Relaxed surfaces of Ca2BeZn3P4 (P-3m1)

Miller indices refer to the conventional cell with roughly a = 7.9 Å, c = 6.7 Å. A slab's termination, or an adsorbate's site, needn't be the most stable one. Unless it was free, the lattice is the bulk crystal's, which may come from another functional.

A (0001) slab with NH3 added as an adsorbate (Be4Ca8H3NP16Zn12), relaxed in r2SCAN with the first 28 atoms held:
44
Lattice="7.9015 0 0 -3.9507 6.8429 0 0 0 26.8537" pbc="T T F"
Zn 0 2.276 6.519
Zn -1.98 5.705 6.519
Zn 1.98 5.705 6.519
Be 3.951 2.281 6.592
P 2.062 1.191 6.85
P 5.839 1.191 6.85
P 3.951 4.461 6.85
P 0 4.562 6.891
Ca 0 0 8.798
Ca 3.951 0.009 8.798
Ca 1.983 3.417 8.798
Ca 5.918 3.417 8.798
P 0 2.369 10.596
P -1.899 5.658 10.596
P 1.899 5.658 10.596
P 3.951 2.281 10.676
Zn 1.968 1.136 11.28
Zn 5.933 1.136 11.28
Be 0 4.562 11.32
Zn 3.951 4.57 11.28
Be 3.951 2.281 13.034
Zn 0 2.272 13.074
Zn -1.983 5.707 13.074
Zn 1.983 5.707 13.074
P 0 4.562 13.678
P 2.052 1.184 13.757
P 5.85 1.184 13.757
P 3.951 4.474 13.757
Ca 0.002 0.001 15.526
Ca -1.95 3.436 15.564
Ca 1.952 3.436 15.564
Ca 0.001 6.816 15.564
P 1.919 5.67 17.447
P 3.953 2.282 17.541
P 0.002 2.354 17.457
P -1.911 5.668 17.456
Zn 1.957 1.13 17.807
Zn 5.949 1.131 17.805
Zn 3.954 4.587 17.805
Be 0.004 4.565 18.011
N 0.015 4.571 19.762
H -0.81 4.101 20.123
H 0.838 4.092 20.113
H 0.022 5.523 20.113

A (0001) slab with NH3 added as an adsorbate (Be4Ca8H3NP16Zn12), relaxed in r2SCAN with the first 28 atoms held:
44
Lattice="7.9015 0 0 -3.9507 6.8429 0 0 0 26.8537" pbc="T T F"
Zn 0 2.276 6.519
Zn -1.98 5.705 6.519
Zn 1.98 5.705 6.519
Be 3.951 2.281 6.592
P 2.062 1.191 6.85
P 5.839 1.191 6.85
P 3.951 4.461 6.85
P 0 4.562 6.891
Ca 0 0 8.798
Ca 3.951 0.009 8.798
Ca 1.983 3.417 8.798
Ca 5.918 3.417 8.798
P 0 2.369 10.596
P -1.899 5.658 10.596
P 1.899 5.658 10.596
P 3.951 2.281 10.676
Zn 1.968 1.136 11.28
Zn 5.933 1.136 11.28
Be 0 4.562 11.32
Zn 3.951 4.57 11.28
Be 3.951 2.281 13.034
Zn 0 2.272 13.074
Zn -1.983 5.707 13.074
Zn 1.983 5.707 13.074
P 0 4.562 13.678
P 2.052 1.184 13.757
P 5.85 1.184 13.757
P 3.951 4.474 13.757
Ca 1.969 3.426 15.529
Ca 3.967 0.002 15.565
Ca 7.874 0.017 15.57
Ca 5.933 3.408 15.565
P 3.949 2.283 17.434
P 0.01 2.386 17.47
P 1.89 5.644 17.475
P -1.884 5.651 17.551
Be 0.021 4.551 17.73
Zn 1.973 1.15 17.799
Zn 3.942 4.561 17.8
Zn 5.929 1.14 18.006
N 5.969 1.156 20.122
H 5.141 0.708 20.494
H 6.787 0.668 20.468
H 6 2.113 20.451

A (0001) slab with NH3 added as an adsorbate (Be4Ca8H3NP16Zn12), relaxed in HSE06+D4 with the first 28 atoms held:
44
Lattice="7.9015 0 0 -3.9507 6.8429 0 0 0 26.8537" pbc="T T F"
Zn 0 2.276 6.519
Zn -1.98 5.705 6.519
Zn 1.98 5.705 6.519
Be 3.951 2.281 6.592
P 2.062 1.191 6.85
P 5.839 1.191 6.85
P 3.951 4.461 6.85
P 0 4.562 6.891
Ca 0 0 8.798
Ca 3.951 0.009 8.798
Ca 1.983 3.417 8.798
Ca 5.918 3.417 8.798
P 0 2.369 10.596
P -1.899 5.658 10.596
P 1.899 5.658 10.596
P 3.951 2.281 10.676
Zn 1.968 1.136 11.28
Zn 5.933 1.136 11.28
Be 0 4.562 11.32
Zn 3.951 4.57 11.28
Be 3.951 2.281 13.034
Zn 0 2.272 13.074
Zn -1.983 5.707 13.074
Zn 1.983 5.707 13.074
P 0 4.562 13.678
P 2.052 1.184 13.757
P 5.85 1.184 13.757
P 3.951 4.474 13.757
Ca 0 0 15.491
Ca -1.944 3.44 15.54
Ca 1.944 3.44 15.541
Ca 0 6.807 15.541
P 0.001 2.359 17.388
P -1.908 5.664 17.388
P 1.909 5.664 17.386
P 3.951 2.281 17.486
Zn 1.954 1.128 17.779
Zn 5.948 1.129 17.779
Zn 3.951 4.587 17.779
Be 0.001 4.562 17.936
N 0.003 4.564 19.674
H -0.821 4.088 20.027
H 0.827 4.088 20.024
H 0.003 5.515 20.024
